Relaxed surfaces of FeCo6 (R-3m)

Miller indices refer to the conventional cell with roughly a = 4.0 Å, c = 17.0 Å. A slab's termination, or an adsorbate's site, needn't be the most stable one. Unless it was free, the lattice is the bulk crystal's, which may come from another functional.

A (10-17) slab (36 Co and 6 Fe atoms, net moment 86.3 μB), relaxed in r2SCAN with the first 14 atoms held:
42
Lattice="3.9741 0 0 -1.9871 9.8342 0 0 0 24.101" pbc="T T F"
Co 1.987 0.009 11.043
Co 0 1.403 11.058
Co 1.987 2.81 11.056
Co 0 4.204 11.071
Co 1.987 5.622 11.053
Fe 0 7.024 11.057
Co 1.987 8.425 11.062
Fe 0 0 13.044
Co 1.987 1.402 13.048
Co 0 2.82 13.03
Co 1.987 4.214 13.045
Co 0 5.62 13.043
Co 0 8.432 13.039
Co 1.987 7.014 13.058
Fe 0 1.396 7.047
Co 1.987 2.847 7.126
Co 0 4.214 7.132
Co 1.987 5.61 7.118
Co 1.987 8.419 7.129
Co 0 7.049 7.167
Co 0 9.817 7.17
Co 0 0.012 9.043
Co 1.987 7.032 9.033
Co 1.987 1.399 9.051
Co 0 2.797 9.054
Fe 1.987 4.217 9.053
Co 0 5.624 9.077
Co 0 8.426 9.089
Co 0 1.4 15.024
Fe 1.987 2.806 15.048
Co 0 4.226 15.047
Co 1.987 5.625 15.049
Co 1.987 8.432 15.012
Co 0 7.011 15.058
Co 0 9.826 15.068
Co 1.987 7.041 16.931
Co 1.987 9.808 16.934
Co 1.987 1.414 16.983
Co 0 2.81 16.969
Co 1.987 4.177 16.975
Co 0 8.439 16.972
Fe 0 5.628 17.054

A (11-20) slab (36 Co and 6 Fe atoms, net moment 86.1 μB), relaxed in r2SCAN with the first 14 atoms held:
42
Lattice="6.1224 0 0 -2.5797 6.3818 0 0 0 24.0754" pbc="T T F"
Fe 0 0 11.044
Co 2.254 0.911 11.044
Co 4.516 1.825 11.044
Co 0.66 2.742 11.044
Co 2.883 3.64 11.044
Co -0.973 4.556 11.044
Co 1.289 5.471 11.044
Co 4.173 0.449 13.031
Co 0.317 1.366 13.031
Co 2.578 2.28 13.031
Fe -1.29 3.191 13.031
Co 0.964 4.102 13.031
Co 3.226 5.016 13.031
Co -0.63 5.932 13.031
Fe 0 0 7.031
Co 2.259 0.921 7.145
Co 4.516 1.858 7.109
Co 0.639 2.728 7.124
Co 2.904 3.654 7.124
Co -0.973 4.524 7.109
Co 1.284 5.461 7.145
Co 4.177 0.461 9.028
Co 0.32 1.347 9.046
Fe -1.29 3.191 9.049
Co 3.223 5.035 9.046
Co -0.635 5.92 9.028
Co 2.573 2.285 9.061
Co 0.97 4.097 9.061
Fe 0 0 15.026
Co 2.26 0.906 15.015
Co 4.512 1.844 15.03
Co 0.655 2.73 15.048
Co 2.888 3.652 15.048
Co -0.97 4.538 15.03
Co 1.283 5.476 15.015
Co 2.574 2.27 16.931
Co 0.969 4.112 16.931
Co 4.194 0.463 16.951
Co 0.316 1.333 16.967
Fe -1.29 3.191 17.045
Co 3.226 5.049 16.967
Co -0.651 5.919 16.951

A (21-37) slab (54 Co and 9 Fe atoms, net moment 130.6 μB), relaxed in r2SCAN with the first 21 atoms held:
63
Lattice="8.3109 0 0 -1.6597 8.1435 0 0 0 23.3334" pbc="T T F"
Fe 0 0 10.52
Co 4.511 1.164 10.52
Co 0.717 2.324 10.517
Co 5.237 3.48 10.511
Co 1.414 4.663 10.528
Co 5.935 5.82 10.522
Co 2.14 6.98 10.519
Co 2.134 0.197 11.669
Co 6.65 1.356 11.666
Fe 2.851 2.52 11.667
Co 7.362 3.684 11.667
Co 3.567 4.844 11.664
Co -0.223 6.001 11.659
Co 4.265 7.183 11.675
Co 4.287 0.378 12.806
Co 0.464 1.56 12.822
Co 4.984 2.717 12.816
Co 1.19 3.877 12.813
Fe 5.701 5.041 12.814
Co 1.901 6.205 12.814
Co 6.418 7.365 12.811
Fe 6.391 0.522 7.132
Co 2.649 1.667 7.193
Co 7.08 2.875 7.239
Co 3.316 4.01 7.229
Co -0.502 5.191 7.229
Co 4.017 6.328 7.202
Co 0.225 7.506 7.221
Co 6.159 6.596 8.137
Co 2.382 7.761 8.129
Co 0.236 0.76 8.197
Co 4.761 1.936 8.196
Fe 0.974 3.095 8.171
Co 5.459 4.283 8.203
Co 1.663 5.438 8.175
Co 2.392 0.945 9.37
Co 6.873 2.126 9.391
Co 3.084 3.282 9.405
Co -0.708 4.434 9.395
Fe 3.788 5.622 9.387
Co -0.016 6.764 9.4
Co 4.512 7.947 9.362
Co 6.409 0.607 13.938
Co 2.617 1.759 13.928
Co 7.139 2.915 13.942
Co 4.057 6.42 13.933
Fe 0.254 7.563 13.947
Co 3.309 4.096 13.964
Co -0.47 5.237 13.972
Co 0.242 0.758 15.13
Co 0.94 3.104 15.138
Co 5.465 4.281 15.137
Fe 4.728 1.945 15.163
Co 1.66 5.424 15.204
Co 6.193 6.589 15.196
Co 2.379 7.746 15.159
Co 2.385 1.031 16.104
Co 6.932 2.166 16.094
Co 3.052 3.373 16.14
Co 3.816 5.679 16.112
Co 0.025 6.856 16.131
Co 4.543 7.993 16.104
Fe -0.69 4.519 16.202

A (02-27) slab (48 Co and 8 Fe atoms, net moment 116.1 μB), relaxed in r2SCAN:
56
Lattice="3.9741 0 0 1.9871 13.9057 0 0 0 23.9942" pbc="T T F"
Fe 1.987 9.896 7.121
Co 1.987 1.986 7.152
Co 3.974 3.983 7.165
Co 1.987 6.005 7.176
Co 3.974 7.936 7.155
Co 3.974 11.904 7.178
Co 1.987 13.891 7.174
Co 1.987 0.007 8.394
Fe 3.974 1.99 8.448
Co 1.987 3.977 8.39
Co 3.974 9.911 8.44
Co 1.987 11.891 8.44
Co 3.974 5.964 8.458
Co 1.987 7.947 8.476
Co 1.987 1.985 9.894
Co 3.974 3.975 9.901
Co 1.987 5.93 9.897
Fe 3.974 7.943 9.928
Co 1.987 9.941 9.915
Co 3.974 11.921 9.899
Co 1.987 13.9 9.896
Fe 1.987 0.002 11.274
Co 3.974 2.007 11.287
Co 1.987 3.974 11.294
Co 3.974 5.956 11.304
Co 1.987 7.93 11.294
Co 3.974 9.924 11.292
Co 1.987 11.906 11.269
Co 1.987 1.977 12.7
Co 3.974 3.944 12.707
Fe 1.987 5.95 12.72
Co 3.974 7.951 12.725
Co 1.987 9.933 12.702
Co 3.974 11.927 12.7
Co 1.987 13.901 12.69
Co 1.987 0.022 14.097
Co 3.974 1.977 14.093
Co 1.987 3.967 14.1
Co 3.974 5.957 14.099
Co 1.987 7.936 14.096
Co 3.974 9.917 14.079
Fe 1.987 11.914 14.066
Fe 3.974 3.961 15.546
Co 3.974 11.91 15.518
Co 1.987 13.893 15.536
Co 1.987 1.975 15.604
Co 1.987 5.945 15.6
Co 3.974 7.966 15.554
Co 1.987 9.947 15.554
Co 3.974 1.969 16.829
Co 1.987 3.965 16.842
Co 3.974 5.966 16.82
Co 1.987 7.953 16.817
Co 1.987 11.921 16.839
Co 3.974 13.852 16.819
Fe 3.974 9.961 16.873

A (2 0 -2 11) slab (54 Co and 9 Fe atoms, net moment 129.1 μB), relaxed in r2SCAN:
63
Lattice="3.9741 0 0 -1.9871 16.9745 0 0 0 24.3355" pbc="T T F"
Co 0 9.927 7.27
Co 1.987 11.268 7.381
Co 0 12.589 7.544
Fe 1.987 13.976 7.546
Co 0 15.387 7.807
Co 1.987 16.725 7.956
Co 1.987 1.136 8.096
Co 0 2.546 8.307
Co 1.987 3.915 8.408
Co 0 5.316 8.621
Fe 1.987 6.733 8.622
Co 0 8.136 8.885
Co 1.987 9.455 8.859
Co 0 10.947 9.295
Co 1.987 12.385 9.411
Co 0 13.734 9.579
Co 1.987 15.115 9.712
Fe 0 16.512 9.873
Co 0 0.922 10.054
Co 1.987 2.328 10.146
Co 0 3.705 10.373
Co 1.987 5.118 10.454
Co 0 6.485 10.655
Co 1.987 7.888 10.781
Fe 0 9.286 11.006
Co 1.987 10.682 11.159
Co 0 12.116 11.376
Co 1.987 13.503 11.553
Co 0 14.895 11.72
Co 1.987 16.261 11.872
Co 1.987 0.701 12.019
Fe 0 2.09 12.168
Co 1.987 3.48 12.316
Co 0 4.894 12.463
Co 1.987 6.26 12.616
Co 0 7.653 12.783
Co 1.987 9.039 12.96
Co 0 10.473 13.176
Fe 1.987 11.869 13.33
Co 0 13.267 13.554
Co 1.987 14.671 13.681
Co 0 16.037 13.881
Co 0 0.476 13.963
Co 1.987 1.853 14.189
Co 0 3.259 14.281
Fe 1.987 4.643 14.462
Co 0 6.041 14.624
Co 1.987 7.421 14.756
Co 0 8.77 14.924
Co 1.987 10.208 15.041
Co 0 11.701 15.476
Co 1.987 13.019 15.45
Fe 0 14.422 15.713
Co 1.987 15.84 15.714
Co 1.987 0.266 15.927
Co 0 1.635 16.028
Co 1.987 3.045 16.239
Co 0 4.43 16.38
Co 1.987 5.768 16.528
Fe 0 7.179 16.789
Co 1.987 8.567 16.792
Co 0 9.888 16.954
Co 1.987 11.228 17.066

A (10-10) slab (54 Co and 9 Fe atoms, net moment 130.8 μB), relaxed in r2SCAN with the first 21 atoms held:
63
Lattice="3.9741 0 0 0 17.0287 0 0 0 23.3179" pbc="T T F"
Fe 1.987 0 10.512
Co 1.987 2.431 10.512
Co 1.987 4.871 10.512
Co 1.987 7.315 10.512
Co 1.987 9.713 10.512
Co 1.987 12.158 10.512
Co 1.987 14.597 10.512
Co 0 0.806 11.659
Co 0 3.245 11.659
Fe 0 5.676 11.659
Co 0 8.108 11.659
Co 0 10.547 11.659
Co 0 12.992 11.659
Co 0 15.39 11.659
Co 1.987 1.639 12.806
Co 1.987 4.037 12.806
Co 1.987 6.482 12.806
Co 1.987 8.921 12.806
Fe 1.987 11.352 12.806
Co 1.987 13.784 12.806
Co 1.987 16.223 12.806
Fe 0 16.954 7.113
Co 0 2.387 7.242
Co 0 4.824 7.158
Co 0 7.237 7.205
Co 0 9.671 7.226
Co 0 12.108 7.19
Co 0 14.534 7.236
Co 1.987 12.978 8.129
Co 1.987 15.424 8.123
Co 1.987 0.793 8.182
Co 1.987 3.234 8.191
Fe 1.987 5.697 8.151
Co 1.987 8.127 8.178
Co 1.987 10.552 8.174
Co 0 1.625 9.392
Co 0 4.04 9.353
Co 0 6.467 9.382
Co 0 8.898 9.395
Fe 0 11.337 9.369
Co 0 13.76 9.399
Co 0 16.212 9.36
Fe 0 0.016 13.949
Co 0 2.454 13.923
Co 0 4.886 13.936
Co 0 9.727 13.926
Co 0 14.621 13.919
Co 0 7.312 13.965
Co 0 12.169 13.958
Co 1.987 0.8 15.144
Co 1.987 3.225 15.14
Co 1.987 8.118 15.127
Co 1.987 10.559 15.136
Fe 1.987 5.656 15.167
Co 1.987 12.957 15.195
Co 1.987 15.403 15.189
Co 0 1.681 16.092
Co 0 4.116 16.113
Co 0 8.966 16.076
Co 0 13.847 16.082
Co 0 16.273 16.128
Co 0 6.528 16.16
Fe 0 11.427 16.205

A (21-31) slab (48 Co and 8 Fe atoms, net moment 115.4 μB), relaxed in r2SCAN with the first 22 atoms held:
56
Lattice="6.1224 0 0 2.2529 9.7767 0 0 0 24.3313" pbc="T T F"
Co 2.883 4.372 10.221
Co 6.782 3.492 10.404
Co 4.516 2.595 10.59
Co 2.254 1.7 10.776
Fe 6.122 0.808 10.961
Co 6.121 9.692 11.146
Co 3.86 8.797 11.332
Co 7.716 7.9 11.518
Co 5.492 7.02 11.701
Co 3.226 6.123 11.887
Co 7.087 5.228 12.073
Fe 4.833 4.336 12.258
Co 2.578 3.444 12.443
Co 6.439 2.549 12.629
Co 4.173 1.652 12.815
Co 1.95 0.772 12.998
Co 8.058 9.651 13.184
Co 5.797 8.756 13.37
Fe 3.543 7.864 13.555
Co 7.411 6.972 13.741
Co 5.15 6.077 13.926
Co 2.883 5.18 14.113
Fe 2.249 9.743 7.197
Co 6.093 8.838 7.43
Co 3.83 7.913 7.536
Co 7.709 7.095 7.708
Co 5.463 6.195 7.884
Co 3.218 5.332 8.054
Fe 4.833 3.517 8.331
Co 7.095 4.442 8.282
Co 2.578 2.636 8.616
Co 4.204 0.908 8.841
Co 6.441 1.752 8.771
Co 1.958 0.013 8.948
Co 8.043 8.86 9.308
Co 5.767 7.94 9.515
Fe 3.527 7.05 9.679
Co 7.395 6.168 9.872
Co 5.146 5.24 10.036
Co 6.777 4.307 14.315
Co 4.525 3.428 14.473
Co 2.276 2.52 14.625
Fe 6.146 1.613 14.85
Co 3.872 0.727 14.989
Co 3.85 9.539 15.318
Co 7.705 8.697 15.5
Co 5.468 7.777 15.593
Co 3.216 6.943 15.724
Co 7.081 6.042 15.895
Co 2.568 4.239 16.237
Fe 4.823 5.155 16.177
Co 6.435 3.355 16.47
Co 4.218 2.459 16.623
Co 1.937 1.639 16.743
Co 5.858 0.754 16.983
Co 5.8 9.65 17.059

A (21-34) slab (54 Co and 9 Fe atoms, net moment 129.8 μB), relaxed in r2SCAN with the first 23 atoms held:
63
Lattice="6.1224 0 0 2.5797 10.1932 0 0 0 25.1573" pbc="T T F"
Co 0.973 2.853 10.623
Fe 1.29 0.448 10.802
Co 4.186 8.237 10.981
Co 4.529 5.826 11.153
Co 4.834 3.425 11.336
Co 5.158 1.019 11.513
Co 8.042 8.811 11.696
Co 2.263 6.4 11.867
Fe 2.58 3.995 12.046
Co 2.897 1.591 12.226
Co 5.819 9.373 12.397
Co 6.124 6.972 12.58
Co 6.448 4.566 12.757
Co 0.63 2.165 12.94
Co 3.553 9.947 13.111
Fe 3.869 7.543 13.29
Co 4.186 5.138 13.47
Co 4.529 2.727 13.641
Co 4.834 0.326 13.824
Co 7.738 8.113 14.001
Co 1.92 5.712 14.184
Co 2.263 3.301 14.355
Fe 2.58 0.897 14.534
Fe 6.098 0.006 7.212
Co 2.879 7.753 7.373
Co 3.209 5.335 7.571
Co 3.56 2.905 7.76
Co 3.84 0.495 7.894
Co 6.802 8.325 8.03
Co 7.132 5.941 8.189
Fe 1.282 3.506 8.309
Co 1.637 1.12 8.54
Co 4.528 8.923 8.585
Co 4.856 6.539 8.793
Co 5.516 1.754 9.012
Co 5.168 4.137 9.018
Co 8.388 9.51 9.398
Fe 2.586 7.076 9.567
Co 2.898 4.65 9.759
Co 3.275 2.255 9.939
Co 6.114 10.046 10.126
Co 6.439 7.657 10.285
Co 6.746 5.259 10.441
Co 5.479 8.688 14.719
Co 5.83 6.284 14.893
Co 6.127 3.898 15.023
Co 6.432 1.502 15.21
Co 3.202 9.298 15.425
Co 3.555 6.885 15.57
Fe 3.864 4.446 15.78
Co 4.16 1.993 16.046
Co 7.063 9.807 16.219
Co 7.407 7.411 16.333
Co 1.59 5.003 16.539
Co 1.933 2.633 16.67
Co 2.243 0.242 16.789
Fe 5.154 8.025 17.019
Co 5.447 5.608 17.141
Co 5.789 3.237 17.241
Co 6.133 0.855 17.397
Co 2.882 8.6 17.591
Co 3.245 6.177 17.755
Co 3.571 3.778 17.969

A (0 1 -1 14) slab (54 Co and 9 Fe atoms, net moment 130.9 μB), relaxed in r2SCAN with the first 21 atoms held:
63
Lattice="3.9741 0 0 0 17.0348 0 0 0 23.3472" pbc="T T F"
Co 1.987 0.806 10.522
Co 1.987 3.247 10.543
Co 1.987 5.675 10.526
Co 1.987 8.109 10.528
Co 1.987 10.536 10.51
Co 1.987 12.977 10.532
Fe 1.987 15.409 10.527
Co 0 0.002 11.69
Co 0 2.43 11.672
Co 0 4.864 11.675
Co 0 7.291 11.657
Co 0 9.732 11.679
Fe 0 12.164 11.674
Co 0 14.596 11.669
Co 1.987 1.619 12.822
Co 1.987 4.046 12.804
Co 1.987 6.487 12.825
Fe 1.987 8.919 12.82
Co 1.987 11.351 12.815
Co 1.987 13.792 12.837
Co 1.987 16.219 12.819
Fe 0 8.186 7.138
Co 0 0.848 7.183
Co 0 3.302 7.239
Co 0 5.727 7.22
Co 0 10.602 7.229
Co 0 13.021 7.236
Co 0 15.442 7.24
Co 1.987 9.725 8.14
Co 1.987 17.015 8.129
Co 1.987 2.407 8.179
Fe 1.987 4.854 8.189
Co 1.987 7.314 8.205
Co 1.987 12.159 8.191
Co 1.987 14.607 8.203
Fe 0 1.624 9.366
Co 0 4.056 9.408
Co 0 6.502 9.386
Co 0 8.927 9.377
Co 0 11.373 9.414
Co 0 13.797 9.388
Co 0 16.239 9.401
Co 0 3.237 13.94
Co 0 8.089 13.946
Co 0 12.955 13.934
Co 0 0.792 13.961
Fe 0 5.67 13.981
Co 0 10.532 13.96
Co 0 15.401 13.97
Co 1.987 9.721 15.144
Co 1.987 17.014 15.143
Fe 1.987 2.439 15.158
Co 1.987 4.887 15.168
Co 1.987 7.313 15.218
Co 1.987 12.169 15.156
Co 1.987 14.603 15.207
Co 0 1.567 16.128
Co 0 3.992 16.109
Co 0 8.886 16.107
Co 0 11.308 16.111
Co 0 13.727 16.119
Co 0 6.446 16.165
Fe 0 16.143 16.21

A (21-31) slab (48 Co and 8 Fe atoms, net moment 115.6 μB), relaxed in r2SCAN with the first 22 atoms held:
56
Lattice="6.1224 0 0 2.2529 9.7767 0 0 0 24.3307" pbc="T T F"
Co 5.15 5.269 10.22
Co 2.883 4.372 10.407
Co 6.782 3.492 10.589
Co 4.516 2.595 10.775
Co 2.254 1.7 10.961
Fe 6.122 0.808 11.146
Co 6.121 9.692 11.332
Co 3.86 8.797 11.517
Co 7.716 7.9 11.704
Co 5.492 7.02 11.886
Co 3.226 6.123 12.072
Co 7.087 5.228 12.258
Fe 4.833 4.336 12.443
Co 2.578 3.444 12.629
Co 6.439 2.549 12.814
Co 4.173 1.652 13.001
Co 1.95 0.772 13.183
Co 8.058 9.651 13.37
Co 5.797 8.756 13.555
Fe 3.543 7.864 13.741
Co 7.411 6.972 13.926
Co 5.15 6.077 14.112
Co 2.275 0.828 7.274
Fe 8.28 9.738 7.325
Co 6.082 8.802 7.596
Co 3.82 7.976 7.69
Co 7.733 7.089 7.878
Co 5.458 6.21 8.06
Co 3.221 5.351 8.233
Co 7.084 4.449 8.444
Fe 4.832 3.521 8.517
Co 2.567 2.675 8.771
Co 4.217 0.94 8.94
Co 6.462 1.754 8.894
Co 4.201 9.725 9.315
Co 8.023 8.865 9.484
Co 5.786 7.924 9.711
Fe 3.527 7.052 9.855
Co 7.401 6.167 10.046
Co 2.895 5.205 14.302
Co 6.788 4.313 14.492
Co 4.527 3.438 14.647
Co 2.286 2.505 14.808
Fe 6.125 1.61 15.038
Co 3.845 0.673 15.323
Co 3.854 9.553 15.458
Co 7.722 8.712 15.615
Co 5.477 7.807 15.734
Co 3.222 6.953 15.906
Co 7.097 6.043 16.075
Co 2.58 4.251 16.412
Fe 4.834 5.166 16.363
Co 6.458 3.357 16.632
Co 4.242 2.505 16.777
Co 1.965 1.645 16.9
Co 5.819 0.742 17.147

A (2 1 -3 10) slab (60 Co and 10 Fe atoms, net moment 145.1 μB), relaxed in r2SCAN with the first 26 atoms held:
70
Lattice="7.2992 0 0 -2.1638 10.2895 0 0 0 24.3328" pbc="T T F"
Co 0.816 3.241 10.316
Co -0.553 5.256 10.477
Co 5.408 7.277 10.613
Co 4.055 9.295 10.763
Co 4.881 1.026 10.899
Co 3.512 3.041 11.06
Fe 2.164 5.06 11.205
Co 0.816 7.079 11.349
Co -0.553 9.093 11.511
Co 0.273 0.825 11.647
Co 6.218 2.843 11.796
Co 4.881 4.864 11.933
Co 3.512 6.878 12.094
Fe 2.164 8.897 12.239
Co 2.98 0.627 12.383
Co 1.61 2.641 12.545
Co 0.273 4.662 12.681
Co -1.081 6.68 12.83
Co 4.881 8.701 12.967
Co 5.675 0.426 13.128
Fe 4.328 2.445 13.272
Co 2.98 4.464 13.417
Co 1.61 6.478 13.578
Co 0.273 8.5 13.715
Co 1.083 0.228 13.864
Co -0.254 2.249 14
Fe -2.105 10.144 7.209
Co 5.977 1.97 7.379
Co 4.637 4.008 7.488
Co 3.301 6.018 7.668
Co 1.986 8.065 7.755
Co 0.547 9.999 7.907
Co 1.362 1.765 8.03
Fe 0.022 3.814 8.098
Co 5.915 5.814 8.351
Co 4.612 7.877 8.385
Co 3.233 9.898 8.526
Co 3.997 1.625 8.623
Co 2.678 3.631 8.75
Co 1.356 5.657 8.964
Fe -0.004 7.684 9.029
Co -1.34 9.67 9.311
Co 6.764 1.387 9.451
Co 5.428 3.399 9.588
Co 4.052 5.418 9.764
Co 2.73 7.477 9.858
Co 1.36 9.487 10.043
Fe 2.182 1.227 10.176
Co 5.671 4.248 14.167
Fe 4.314 6.279 14.316
Co 2.954 8.319 14.443
Co 3.773 0.053 14.616
Co 2.44 2.098 14.704
Co 1.056 4.105 14.881
Co -0.3 6.122 15.017
Co -1.603 8.096 15.257
Fe 4.345 10.114 15.432
Co 5.156 1.85 15.511
Co 3.842 3.871 15.739
Co 2.481 5.87 15.833
Co 1.074 7.881 15.911
Co -0.266 9.927 15.999
Co 0.589 1.697 16.129
Fe 6.482 3.671 16.367
Co 5.138 5.717 16.457
Co 3.749 7.725 16.535
Co 2.348 9.731 16.698
Co 3.188 1.522 16.781
Co 1.845 3.559 16.98
Co 0.457 5.623 17.079

A (1 0 -1 10) slab (42 Co and 7 Fe atoms, net moment 100.3 μB), relaxed in r2SCAN with the first 17 atoms held:
49
Lattice="3.9741 0 0 0 12.7998 0 0 0 24.6037" pbc="T T F"
Co 0 4.47 10.562
Fe 1.987 3.085 10.776
Co 0 1.699 10.989
Co 1.987 0.301 11.227
Co 0 11.722 11.429
Co 1.987 10.333 11.649
Co 0 8.953 11.85
Co 1.987 7.555 12.089
Fe 0 6.17 12.302
Co 1.987 4.784 12.515
Co 0 3.386 12.753
Co 1.987 2.007 12.955
Co 0 0.618 13.175
Co 1.987 12.038 13.376
Co 0 10.64 13.615
Fe 1.987 9.254 13.828
Co 0 7.869 14.041
Co 0 0.995 7.207
Co 1.987 12.437 7.421
Co 0 11.12 7.583
Fe 1.987 9.697 7.692
Co 0 8.317 8.036
Co 1.987 6.933 8.213
Co 0 5.576 8.456
Co 1.987 4.165 8.64
Co 0 2.804 8.794
Co 1.987 1.474 8.932
Fe 0 0.012 9.262
Co 1.987 11.387 9.491
Co 0 10.004 9.685
Co 1.987 8.638 9.878
Co 0 7.244 10.139
Co 1.987 5.861 10.309
Co 1.987 6.478 14.295
Co 0 5.095 14.465
Co 1.987 3.701 14.725
Co 0 2.335 14.919
Co 1.987 0.952 15.113
Fe 0 12.327 15.341
Co 1.987 10.866 15.672
Co 0 9.535 15.809
Co 1.987 8.174 15.964
Co 0 6.763 16.148
Co 1.987 5.406 16.39
Co 0 4.022 16.567
Fe 1.987 2.642 16.911
Co 0 1.219 17.02
Co 1.987 12.702 17.183
Co 0 11.344 17.397
